Relaxed structures from a DFT study of Al on Ti's site next to interstitial H in TiO2 (I41/amd)

They can include metastable forms and reference structures, such as a clean host or a free molecule. Learned potentials proposed many of the starting structures, and made any amorphous part.

A periodic cell (AlHO108Ti53), relaxed in HSE06:
163
Lattice="-3.7593 7.5187 9.5863 -7.5187 3.7593 -9.5863 -13.1577 -1.8797 4.7931" pbc="T T T"
Ti -9.356 3.772 -7.191
O -7.512 3.766 -6.773
O -11.279 3.737 -6.746
O -13.167 3.764 -5.208
O -9.388 3.77 -5.203
Ti -11.269 3.715 -4.859
Ti -15.052 3.758 -4.789
Ti -7.498 3.757 -4.793
O -18.788 1.88 -4.372
O -15.046 1.879 -4.378
O -7.523 1.88 -4.384
O -3.752 1.881 -4.379
O -7.503 5.641 -4.376
O -11.245 1.913 -4.295
O -11.249 5.599 -4.308
O -18.798 3.762 -2.817
O -14.98 3.761 -2.815
O -7.5 3.762 -2.824
O -11.273 7.54 -2.798
O -11.522 3.715 -2.657
H -12.483 3.714 -2.518
Al -11.261 1.795 -2.376
Ti -18.758 1.882 -2.398
Ti -14.976 1.862 -2.397
Ti -7.598 1.881 -2.399
Ti -3.789 1.884 -2.398
Ti -15.037 5.647 -2.393
Ti -7.499 5.631 -2.399
Ti -11.242 5.764 -2.364
O -13.147 1.842 -2.01
O -16.91 1.89 -1.978
O -9.424 1.921 -2.021
O -5.643 1.878 -1.976
O -16.914 5.63 -1.976
O -9.408 5.58 -1.986
O -13.157 5.653 -1.966
O -11.28 1.825 -0.469
O -18.786 1.878 -0.421
O -15.018 1.883 -0.431
O -7.546 1.873 -0.44
O -3.767 1.876 -0.419
O -18.795 5.643 -0.419
O -15.038 5.639 -0.414
O -7.521 5.64 -0.426
O -11.272 5.695 -0.397
O -11.279 9.405 -0.416
Ti -16.897 1.881 -0.014
Ti -13.125 1.861 -0.02
Ti -9.437 1.876 -0.024
Ti -5.656 1.876 -0.03
Ti -1.891 1.885 -0.003
Ti -20.677 5.636 0.002
Ti -16.918 5.641 0.007
Ti -13.164 5.644 0.011
Ti -9.397 5.628 0.018
Ti -5.637 5.637 0
Ti -13.164 9.4 0.006
Ti -9.397 9.397 0.004
O -13.172 -0.01 0.42
O -9.395 -0.007 0.418
O -5.653 0.002 0.42
O -1.878 0.003 0.427
O -16.909 3.76 0.42
O -13.13 3.76 0.407
O -9.419 3.755 0.417
O -5.652 3.75 0.417
O -16.91 7.521 0.424
O -13.171 7.527 0.427
O -9.387 7.52 0.421
O -16.917 1.88 1.974
O -13.146 1.879 1.966
O -9.421 1.878 1.966
O -5.636 1.875 1.977
O -1.89 1.881 1.98
O -20.697 5.633 1.982
O -16.909 5.641 1.981
O -13.173 5.641 1.98
O -9.393 5.633 1.975
O -5.64 5.629 1.973
O -16.928 9.403 1.978
O -13.149 9.404 1.983
O -9.397 9.398 1.981
Ti -13.177 0.02 2.395
Ti -9.418 -0.003 2.388
Ti -5.672 0.005 2.395
Ti -9.406 3.745 2.397
Ti -5.647 3.743 2.392
Ti -16.903 3.753 2.394
Ti -13.159 3.763 2.387
Ti -20.675 7.516 2.399
Ti -16.909 7.521 2.404
Ti -13.162 7.529 2.405
Ti -9.399 7.52 2.396
O -15.042 0.005 2.818
O -11.285 -0.005 2.814
O -7.527 0.008 2.813
O -18.794 3.762 2.814
O -15.035 3.755 2.811
O -11.282 3.766 2.816
O -7.52 3.752 2.817
O -3.761 3.754 2.828
O -22.558 7.528 2.82
O -18.795 7.509 2.817
O -15.038 7.547 2.829
O -11.279 7.513 2.815
O -7.52 7.513 2.814
O -13.162 0 4.373
O -9.404 0.002 4.371
O -5.637 3.728 4.38
O -16.915 3.754 4.373
O -13.161 3.762 4.371
O -9.401 3.755 4.37
O -20.676 7.514 4.373
O -16.913 7.54 4.382
O -13.158 7.524 4.377
O -9.397 7.518 4.373
Ti -11.287 0 4.792
Ti -3.76 3.745 4.777
Ti -15.037 3.773 4.806
Ti -11.285 3.761 4.794
Ti -7.525 3.758 4.795
Ti -18.798 7.519 4.792
Ti -11.277 7.522 4.794
Ti -7.518 7.521 4.791
Ti -15.034 7.552 4.821
O -15.037 1.879 5.211
O -11.282 1.88 5.212
O -7.537 1.88 5.219
O -18.791 5.632 5.208
O -11.277 5.637 5.213
O -7.516 5.635 5.211
O -3.761 5.627 5.214
O -15.038 5.656 5.214
O -15.041 3.758 6.762
O -11.273 3.757 6.769
O -7.519 3.762 6.773
O -18.806 7.507 6.765
O -15.025 7.513 6.792
O -11.291 7.517 6.768
O -7.521 7.52 6.765
Ti -15.028 1.895 7.183
Ti -11.273 1.88 7.189
Ti -18.8 5.629 7.185
Ti -11.278 5.64 7.189
Ti -7.519 5.645 7.19
Ti -15.031 5.683 7.187
Ti -3.76 5.695 7.2
O -13.158 1.882 7.61
O -16.92 5.632 7.611
O -13.154 5.625 7.613
O -9.398 5.643 7.609
O -5.64 5.645 7.613
O -15.039 1.869 9.169
O -18.799 5.628 9.163
O -15.038 5.64 9.169
O -11.277 5.632 9.167
O -7.521 5.649 9.168
Ti -16.917 5.63 9.569
Ti -13.158 5.635 9.586
Ti -9.403 5.639 9.588
O -13.157 3.754 10.01
O -16.922 5.642 11.563
O -13.158 5.636 11.566

A periodic cell (AlHO108Ti53), relaxed in DD-r2SCAN (16.6% exact exchange):
163
Lattice="-3.7584 7.5168 9.5413 -7.5168 3.7584 -9.5413 -13.1544 -1.8792 4.7706" pbc="T T T"
Ti -9.356 3.771 -7.156
O -11.277 3.735 -6.721
O -7.51 3.765 -6.747
O -13.164 3.763 -5.175
O -9.387 3.769 -5.17
Ti -11.266 3.715 -4.833
Ti -15.049 3.757 -4.766
Ti -7.495 3.755 -4.771
O -18.784 1.879 -4.358
O -15.043 1.878 -4.364
O -7.522 1.879 -4.37
O -3.751 1.881 -4.366
O -7.501 5.639 -4.361
O -11.244 1.912 -4.275
O -11.248 5.598 -4.294
O -18.795 3.76 -2.796
O -14.972 3.76 -2.794
O -7.495 3.76 -2.804
O -11.268 7.537 -2.778
O -11.521 3.712 -2.637
H -12.481 3.715 -2.504
Al -11.26 1.796 -2.364
Ti -18.754 1.882 -2.386
Ti -14.972 1.861 -2.386
Ti -7.597 1.881 -2.387
Ti -3.789 1.884 -2.387
Ti -15.034 5.645 -2.381
Ti -7.499 5.629 -2.387
Ti -11.241 5.759 -2.352
O -13.141 1.837 -2.007
O -16.904 1.89 -1.976
O -9.427 1.925 -2.018
O -5.644 1.876 -1.975
O -16.91 5.627 -1.972
O -9.407 5.571 -1.983
O -13.153 5.654 -1.963
O -11.278 1.824 -0.462
O -18.78 1.877 -0.413
O -15.014 1.883 -0.422
O -7.546 1.873 -0.431
O -3.768 1.877 -0.41
O -18.791 5.641 -0.409
O -15.034 5.637 -0.404
O -7.52 5.639 -0.416
O -11.27 5.694 -0.388
O -11.277 9.402 -0.406
Ti -16.892 1.88 -0.014
Ti -13.121 1.86 -0.021
Ti -9.437 1.876 -0.024
Ti -5.658 1.875 -0.029
Ti -1.893 1.885 -0.003
Ti -20.673 5.634 0.003
Ti -16.914 5.639 0.008
Ti -13.161 5.644 0.012
Ti -9.394 5.626 0.019
Ti -5.636 5.635 0
Ti -13.162 9.398 0.007
Ti -9.396 9.394 0.005
O -13.17 -0.011 0.412
O -9.393 -0.007 0.41
O -5.652 0.002 0.412
O -1.879 0.004 0.419
O -5.652 3.75 0.408
O -16.906 3.759 0.412
O -13.125 3.759 0.397
O -9.419 3.754 0.409
O -16.905 7.518 0.416
O -13.169 7.526 0.42
O -9.386 7.517 0.413
O -16.914 1.879 1.972
O -13.143 1.878 1.964
O -9.421 1.876 1.964
O -5.635 1.874 1.975
O -1.891 1.881 1.978
O -20.696 5.631 1.98
O -16.904 5.64 1.979
O -13.172 5.639 1.978
O -9.39 5.631 1.973
O -5.639 5.628 1.972
O -16.926 9.4 1.976
O -13.146 9.402 1.982
O -9.396 9.396 1.979
Ti -13.175 0.018 2.385
Ti -9.416 -0.003 2.378
Ti -5.67 0.005 2.385
Ti -9.404 3.743 2.386
Ti -5.647 3.742 2.381
Ti -16.9 3.752 2.384
Ti -13.157 3.76 2.377
Ti -20.671 7.514 2.389
Ti -16.905 7.519 2.394
Ti -13.16 7.527 2.395
Ti -9.398 7.518 2.385
O -15.04 0.006 2.799
O -11.283 -0.007 2.795
O -7.525 0.009 2.795
O -7.519 3.749 2.797
O -18.79 3.762 2.795
O -15.032 3.753 2.792
O -11.28 3.766 2.797
O -3.761 3.753 2.808
O -22.554 7.527 2.8
O -18.792 7.505 2.798
O -15.035 7.548 2.811
O -11.277 7.509 2.796
O -7.519 7.511 2.794
O -13.161 0 4.36
O -9.403 0.002 4.359
O -5.636 3.727 4.366
O -16.911 3.753 4.36
O -13.158 3.761 4.358
O -9.4 3.754 4.358
O -20.672 7.512 4.361
O -16.91 7.539 4.369
O -13.155 7.522 4.364
O -9.396 7.516 4.36
Ti -11.286 -0.001 4.77
Ti -3.76 3.744 4.756
Ti -15.034 3.773 4.785
Ti -11.283 3.76 4.773
Ti -7.524 3.757 4.773
Ti -18.794 7.517 4.771
Ti -11.275 7.52 4.773
Ti -7.517 7.519 4.769
Ti -15.031 7.553 4.801
O -15.034 1.88 5.181
O -11.281 1.879 5.182
O -7.536 1.879 5.188
O -18.787 5.631 5.178
O -11.274 5.636 5.183
O -7.514 5.634 5.181
O -3.761 5.625 5.184
O -15.036 5.656 5.184
O -15.039 3.758 6.738
O -11.27 3.756 6.745
O -7.519 3.761 6.749
O -18.803 7.505 6.741
O -11.292 7.516 6.744
O -7.519 7.518 6.741
O -15.019 7.514 6.77
Ti -15.026 1.895 7.15
Ti -11.271 1.879 7.156
Ti -18.796 5.628 7.152
Ti -11.276 5.639 7.156
Ti -7.518 5.643 7.157
Ti -15.028 5.683 7.154
Ti -3.76 5.691 7.166
O -13.156 1.882 7.569
O -16.917 5.632 7.569
O -13.152 5.622 7.572
O -9.397 5.642 7.568
O -5.639 5.641 7.571
O -15.036 1.867 9.134
O -18.795 5.626 9.127
O -15.035 5.638 9.134
O -11.275 5.63 9.132
O -7.519 5.648 9.133
Ti -16.913 5.629 9.525
Ti -13.156 5.633 9.542
Ti -9.401 5.637 9.544
O -13.155 3.753 9.958
O -16.92 5.64 11.516
O -13.154 5.634 11.519

A periodic cell (AlHO108Ti53), relaxed in r2SCAN:
163
Lattice="-3.7774 7.5549 9.5809 -7.5549 3.7774 -9.5809 -13.221 -1.8887 4.7904" pbc="T T T"
Ti -9.401 3.791 -7.187
O -11.334 3.753 -6.754
O -7.547 3.784 -6.778
O -13.231 3.782 -5.194
O -9.434 3.789 -5.187
Ti -11.323 3.735 -4.856
Ti -15.125 3.776 -4.786
Ti -7.533 3.774 -4.791
O -18.879 1.888 -4.38
O -15.119 1.887 -4.386
O -7.56 1.889 -4.392
O -3.768 1.891 -4.388
O -7.538 5.667 -4.383
O -11.299 1.921 -4.292
O -11.305 5.624 -4.314
O -18.891 3.779 -2.804
O -15.047 3.778 -2.802
O -7.531 3.779 -2.812
O -11.325 7.576 -2.786
O -11.583 3.729 -2.643
H -12.548 3.741 -2.516
Al -11.318 1.81 -2.374
Ti -18.846 1.891 -2.396
Ti -15.044 1.87 -2.396
Ti -7.641 1.891 -2.397
Ti -3.81 1.893 -2.397
Ti -15.108 5.672 -2.39
Ti -7.535 5.657 -2.397
Ti -11.294 5.788 -2.362
O -13.206 1.841 -2.02
O -16.989 1.901 -1.988
O -9.478 1.938 -2.033
O -5.673 1.885 -1.987
O -9.453 5.595 -1.995
O -16.996 5.655 -1.984
O -13.22 5.684 -1.974
O -11.335 1.832 -0.466
O -18.874 1.886 -0.411
O -15.088 1.894 -0.421
O -7.587 1.881 -0.431
O -3.788 1.886 -0.408
O -18.886 5.669 -0.407
O -15.11 5.664 -0.402
O -11.326 5.722 -0.386
O -7.558 5.668 -0.415
O -11.334 9.449 -0.404
Ti -16.977 1.89 -0.015
Ti -13.188 1.869 -0.018
Ti -9.485 1.885 -0.022
Ti -5.686 1.884 -0.032
Ti -1.903 1.895 -0.003
Ti -20.779 5.663 0.002
Ti -17.001 5.668 0.008
Ti -13.227 5.672 0.011
Ti -9.442 5.655 0.02
Ti -5.664 5.664 0
Ti -13.229 9.445 0.007
Ti -9.444 9.442 0.005
O -13.237 -0.011 0.412
O -9.439 -0.008 0.409
O -5.681 0.002 0.41
O -1.888 0.004 0.417
O -16.99 3.777 0.41
O -13.19 3.778 0.396
O -9.466 3.772 0.408
O -5.681 3.768 0.406
O -16.99 7.556 0.414
O -13.236 7.564 0.418
O -9.432 7.555 0.411
O -17 1.889 1.983
O -13.208 1.888 1.975
O -9.471 1.886 1.975
O -5.663 1.883 1.986
O -1.902 1.891 1.99
O -20.803 5.659 1.992
O -16.989 5.668 1.991
O -13.239 5.668 1.99
O -9.438 5.659 1.985
O -5.668 5.656 1.983
O -17.013 9.448 1.987
O -13.212 9.45 1.993
O -9.444 9.443 1.991
Ti -13.243 0.018 2.395
Ti -9.465 -0.005 2.389
Ti -5.7 0.005 2.395
Ti -16.984 3.771 2.394
Ti -13.223 3.781 2.387
Ti -9.452 3.762 2.397
Ti -5.675 3.76 2.39
Ti -20.775 7.55 2.399
Ti -16.991 7.557 2.404
Ti -13.225 7.565 2.405
Ti -9.445 7.556 2.395
O -15.116 0.006 2.808
O -11.341 -0.008 2.804
O -7.564 0.009 2.803
O -18.884 3.782 2.803
O -15.107 3.772 2.801
O -11.337 3.786 2.806
O -7.557 3.768 2.806
O -3.781 3.772 2.817
O -18.887 7.543 2.806
O -11.333 7.547 2.803
O -7.557 7.548 2.802
O -22.668 7.566 2.809
O -15.111 7.588 2.819
O -13.228 -0.001 4.382
O -9.45 0.002 4.381
O -5.665 3.744 4.389
O -16.996 3.772 4.382
O -13.225 3.781 4.38
O -9.447 3.772 4.379
O -20.777 7.549 4.382
O -16.996 7.577 4.39
O -13.221 7.559 4.385
O -9.443 7.554 4.382
Ti -11.344 0 4.79
Ti -15.111 3.793 4.808
Ti -11.341 3.779 4.793
Ti -7.563 3.776 4.793
Ti -3.78 3.762 4.775
Ti -18.89 7.555 4.791
Ti -15.108 7.592 4.819
Ti -11.332 7.558 4.793
Ti -7.555 7.557 4.789
O -15.109 1.89 5.199
O -11.338 1.888 5.2
O -7.574 1.888 5.207
O -18.88 5.659 5.196
O -15.112 5.687 5.204
O -11.331 5.665 5.201
O -7.552 5.662 5.199
O -3.78 5.653 5.202
O -15.116 3.778 6.77
O -11.327 3.775 6.777
O -7.558 3.78 6.78
O -18.901 7.543 6.772
O -15.094 7.556 6.803
O -11.35 7.554 6.776
O -7.557 7.556 6.772
Ti -15.101 1.906 7.18
Ti -11.327 1.888 7.187
Ti -18.891 5.655 7.182
Ti -15.104 5.716 7.184
Ti -11.332 5.667 7.185
Ti -7.556 5.671 7.186
Ti -3.778 5.72 7.196
O -13.223 1.892 7.597
O -13.218 5.65 7.6
O -17.002 5.662 7.597
O -9.444 5.672 7.595
O -5.668 5.67 7.599
O -15.113 1.875 9.175
O -18.89 5.653 9.168
O -15.111 5.667 9.176
O -11.332 5.658 9.173
O -7.558 5.677 9.174
Ti -16.999 5.657 9.564
Ti -13.222 5.661 9.581
Ti -9.449 5.666 9.583
O -13.221 3.771 9.996
O -17.006 5.669 11.568
O -13.221 5.662 11.571
